Crystal record: Mo4AlSnC2 (P-6m2)

This crystal was derived from Nb4AlSnC2 (P-6m2; itself a constructed crystal) by replacing Nb by Mo.

Method
The geometry is from r2SCAN (our DFT code, 500 eV cutoff) under symmetry constraints. Values from PBEsol (our DFT code) follow a separate relaxation.

Computing times, on virtual CPUs of a shared AMD EPYC server
Method | k-points | One run
r2SCAN (our DFT code) | 13×13×3 | 48 s on 1 CPU
PBEsol (our DFT code) | 13×13×3 | 22 s on 1 CPU
SCAN+rVV10 (VASP) | 13×13×3 | not given
r2SCAN+SOC (our DFT code) | 13×13×3 | 3.1 min on 2 CPUs
HSE06 (our DFT code) | 11×11×3 | 61 s on 6 CPUs
One run is the wall time to compute the 8-atom cell from scratch, at fixed geometry with those k-points, plus any analysis of its bands, orbitals and charges, which differs between methods.

The formation energy's elemental references include diamond-cubic C. The resistivity is only the part that phonons cause in a perfect, ordered crystal, by the Boltzmann equation with harmonic phonons and no thermal expansion. In tests, half of 74 compounds measured 1.1 to 2 times r2SCAN's value, or 1.2 to 2.1 times PBEsol's, in part from their defects. A quarter measured more, carbides often several times as much, and a few about a third less than was computed. With a mean free path under about 3 nm a real metal's resistivity begins to saturate. That is left out, and may be why PBEsol puts titanium's and vanadium's about 25% high. The mean over directions is the inverse of the mean conductivity, and is near a polycrystal's value.

Structure
{"space_group": "P-6m2 (No. 187)", "abc_angstrom": [3.104, 3.104, 13.431], "angles": [90, 90, 120], "sites": [["C", "2h", 0.3333, 0.6667, 0.2441], ["Al", "1e", 0.6667, 0.3333, 0], ["Mo", "2i", 0.6667, 0.3333, 0.3277], ["Mo", "2g", 0, 0, 0.1586], ["Sn", "1b", 0, 0, 0.5]]}

Properties
Property | r2SCAN | PBEsol
Formation energy (eV/atom) | −0.074 | −0.126
Volume per atom (Å³) | 14.01 | 13.79
Resistivity from phonons at 300 K (mean over directions), in μΩ cm | n/a | 38.3
Bulk modulus (GPa) | n/a | 197

It has no band gap in r2SCAN, and the states at the Fermi level are mainly Mo d. It has none in HSE06 either.

Stability
At 0 K, PBEsol finds no imaginary vibration in a supercell of 400 atoms.